Relaxed structures: Nb(110) on YAlO3(001) (orthorhombic perovskite structure)

The metal film is strained to fit the substrate, and the learned potential PET-MAD placed it. DFT then relaxed the substrate's upper half and the film's two nearest planes, with the rest of the film rigid.

The interface (16 Al, 40 Nb, 48 O and 16 Y atoms), relaxed in r2SCAN+rVV10:
120
Lattice="5.3105 7.3621 0 -5.3105 7.3621 0 0 0 29.5247" pbc="T T F"
O -0.938 3.552 5.5
O -0.938 7.49 5.5
O 4.372 7.49 5.5
O -0.938 10.914 5.5
O -2.647 5.521 6.019
O 2.663 5.521 6.019
Y 0.112 1.84 6.329
Y -0.207 5.521 6.279
Y 0.112 9.202 6.329
Y -0.207 12.883 6.279
Al -2.49 3.731 6.464
Al -2.489 7.311 6.464
Al 2.821 7.311 6.464
O -2.853 9.202 6.543
O 2.458 9.202 6.543
Al -2.49 11.093 6.464
O 1.14 3.955 7.418
O -4.17 7.088 7.418
O 1.14 7.088 7.418
O 1.14 11.317 7.418
O -1.567 3.965 8.01
O -1.567 7.078 8.011
O 3.743 7.078 8.011
O -1.567 11.327 8.01
O -0.134 1.84 8.546
O -0.134 9.202 8.546
Y -2.941 5.521 8.914
Y 2.369 5.521 8.914
Al 0.015 3.682 8.976
Al -5.296 7.361 8.976
Al 0.015 7.361 8.976
Y -2.412 9.202 9.026
Y 2.898 9.202 9.026
Al 0.015 11.044 8.976
O 0.138 5.521 9.398
O 0.138 12.883 9.398
O 1.557 3.358 10.051
O -3.753 7.685 10.051
O 1.557 7.685 10.051
O 1.557 10.72 10.051
O -1.083 3.378 10.541
O -1.084 7.666 10.537
O 4.226 7.676 10.522
O -1.086 10.725 10.523
O -2.544 5.519 11.142
O 2.789 5.523 11.146
Y 0.269 1.835 11.499
Y 0.285 9.204 11.489
Al -2.657 3.69 11.601
Al 2.664 3.694 11.562
Y -0.289 5.53 11.611
Al -2.665 7.349 11.594
Al 2.673 7.35 11.568
Y -0.237 12.876 11.63
O -2.767 9.213 11.953
O 2.569 9.187 11.97
O 1.09 4.004 12.627
O -4.226 7.08 12.62
O 1.102 7.068 12.637
O 1.078 11.274 12.592
O -1.587 7.049 13.148
O -1.561 11.374 13.146
O -1.596 4.002 13.176
O 3.763 7.024 13.151
O -0.143 1.849 13.718
O -0.188 9.198 13.722
Al -0.002 3.693 14.121
Al -5.252 7.329 14.143
Al -0.016 7.389 14.104
Al 0.06 11.014 14.09
Y 2.366 5.518 14.166
Y 2.9 9.121 14.184
Y -2.519 9.288 14.164
Y -2.732 5.565 14.428
O 0.078 5.556 14.599
O 0.308 12.822 14.6
O 1.528 3.478 15.215
O 1.45 7.625 15.294
O -3.763 7.748 15.255
O 1.444 10.587 15.338
Nb 0.265 6.218 16.818
Nb 0.277 9.148 16.781
Nb 0.194 12.178 16.757
Nb 2.892 7.072 16.946
Nb 0.226 0.444 17.015
Nb 0.268 3.255 17.029
Nb -2.263 8.143 17.004
Nb 2.881 10.177 17.03
Nb -2.317 11.335 16.951
Nb -2.329 5.452 17.454
Nb 1.667 5.131 19.23
Nb 1.612 8.051 19.237
Nb -1.046 10.263 19.228
Nb -1.075 13.208 19.244
Nb -0.984 7.355 19.331
Nb 4.214 8.814 19.317
Nb -3.671 9.535 19.252
Nb 1.53 10.968 19.303
Nb -0.986 4.367 19.392
Nb -3.798 6.634 19.358
Nb 0.272 3.274 21.617
Nb -2.383 5.483 21.617
Nb 0.272 6.219 21.617
Nb 2.927 6.955 21.617
Nb -5.038 7.691 21.617
Nb -2.383 8.428 21.617
Nb 0.272 9.164 21.617
Nb 2.927 9.9 21.617
Nb -2.383 11.372 21.617
Nb 0.272 12.109 21.617
Nb -1.056 4.378 23.947
Nb 1.6 5.115 23.947
Nb -3.711 6.587 23.947
Nb -1.056 7.323 23.947
Nb 1.6 8.059 23.947
Nb 4.255 8.796 23.947
Nb -3.711 9.532 23.947
Nb -1.055 10.268 23.947
Nb 1.6 11.004 23.947
Nb -1.056 13.213 23.947

The substrate's slab alone (16 Al, 48 O and 16 Y atoms), relaxed in r2SCAN+rVV10:
80
Lattice="5.3105 7.3621 0 -5.3105 7.3621 0 0 0 29.5247" pbc="T T F"
O -0.938 3.552 5.5
O -0.938 7.49 5.5
O 4.372 7.49 5.5
O -0.938 10.914 5.5
O -2.647 5.521 6.019
O 2.663 5.521 6.019
Y 0.112 1.84 6.329
Y -0.207 5.521 6.279
Y 0.112 9.202 6.329
Y -0.207 12.883 6.279
Al -2.49 3.731 6.464
Al -2.489 7.311 6.464
Al 2.821 7.311 6.464
O -2.853 9.202 6.543
O 2.458 9.202 6.543
Al -2.49 11.093 6.464
O 1.14 3.955 7.418
O -4.17 7.088 7.418
O 1.14 7.088 7.418
O 1.14 11.317 7.418
O -1.567 3.965 8.01
O -1.567 7.078 8.011
O 3.743 7.078 8.011
O -1.567 11.327 8.01
O -0.134 1.84 8.546
O -0.134 9.202 8.546
Y -2.941 5.521 8.914
Y 2.369 5.521 8.914
Al 0.015 3.682 8.976
Al -5.296 7.361 8.976
Al 0.015 7.361 8.976
Y -2.412 9.202 9.026
Y 2.898 9.202 9.026
Al 0.015 11.044 8.976
O 0.138 5.521 9.398
O 0.138 12.883 9.398
O 1.557 3.358 10.051
O -3.753 7.685 10.051
O 1.557 7.685 10.051
O 1.557 10.72 10.051
O -1.096 3.339 10.522
O -1.096 7.704 10.522
O 4.215 7.704 10.522
O -1.096 10.701 10.522
O -2.511 5.522 11.151
O 2.8 5.522 11.151
Y 0.245 1.84 11.54
Y 0.245 9.203 11.54
Al -2.639 3.68 11.582
Y -0.284 5.522 11.642
Al -2.639 7.363 11.582
Al 2.671 7.363 11.582
Al -2.639 11.042 11.582
Y -0.284 12.884 11.642
O -2.797 9.203 12.019
O 2.513 9.203 12.019
O 1.092 3.972 12.549
O -4.219 7.072 12.549
O 1.092 7.072 12.549
O 1.092 11.334 12.549
O -1.513 3.957 13.14
O -1.513 7.087 13.14
O 3.798 7.087 13.14
O -1.512 11.319 13.14
O -0.195 1.841 14.016
O -0.195 9.203 14.016
Al 0.168 3.734 14.095
Al -5.142 7.309 14.095
Al 0.168 7.309 14.095
Al 0.168 11.096 14.095
Y -2.541 9.203 14.232
Y 2.77 9.203 14.232
Y -2.857 5.522 14.279
Y 2.453 5.522 14.279
O 0.006 5.522 14.544
O 0.006 12.884 14.544
O 1.72 3.554 15.058
O -3.591 7.49 15.058
O 1.72 7.49 15.058
O 1.72 10.916 15.058

The strained film alone (40 Nb atoms), relaxed in r2SCAN+rVV10:
40
Lattice="5.3105 7.3621 0 -5.3105 7.3621 0 0 0 29.5247" pbc="T T F"
Nb 0.82 2.959 17.279
Nb -1.836 5.168 17.279
Nb 0.82 5.904 17.279
Nb 3.475 6.641 17.279
Nb -4.491 7.377 17.279
Nb -1.836 8.113 17.279
Nb 0.82 8.849 17.279
Nb 3.475 9.585 17.279
Nb -1.836 11.058 17.279
Nb 0.82 11.794 17.279
Nb -0.509 1.121 19.486
Nb -0.509 4.066 19.486
Nb 2.146 4.802 19.486
Nb -3.164 6.274 19.486
Nb -0.509 7.011 19.486
Nb 2.146 7.747 19.486
Nb -3.164 9.219 19.486
Nb -0.509 9.956 19.486
Nb 2.146 10.692 19.486
Nb -0.509 12.9 19.486
Nb 0.818 2.964 21.824
Nb -1.837 5.173 21.824
Nb 0.818 5.909 21.824
Nb 3.473 6.645 21.824
Nb -4.492 7.381 21.824
Nb -1.837 8.117 21.824
Nb 0.818 8.854 21.824
Nb 3.473 9.59 21.824
Nb -1.837 11.062 21.824
Nb 0.818 11.798 21.824
Nb -0.51 1.123 24.155
Nb -0.51 4.068 24.155
Nb 2.146 4.804 24.155
Nb -3.165 6.277 24.155
Nb -0.51 7.013 24.155
Nb 2.146 7.749 24.155
Nb -3.165 9.222 24.155
Nb -0.51 9.958 24.155
Nb 2.146 10.694 24.155
Nb -0.51 12.903 24.155
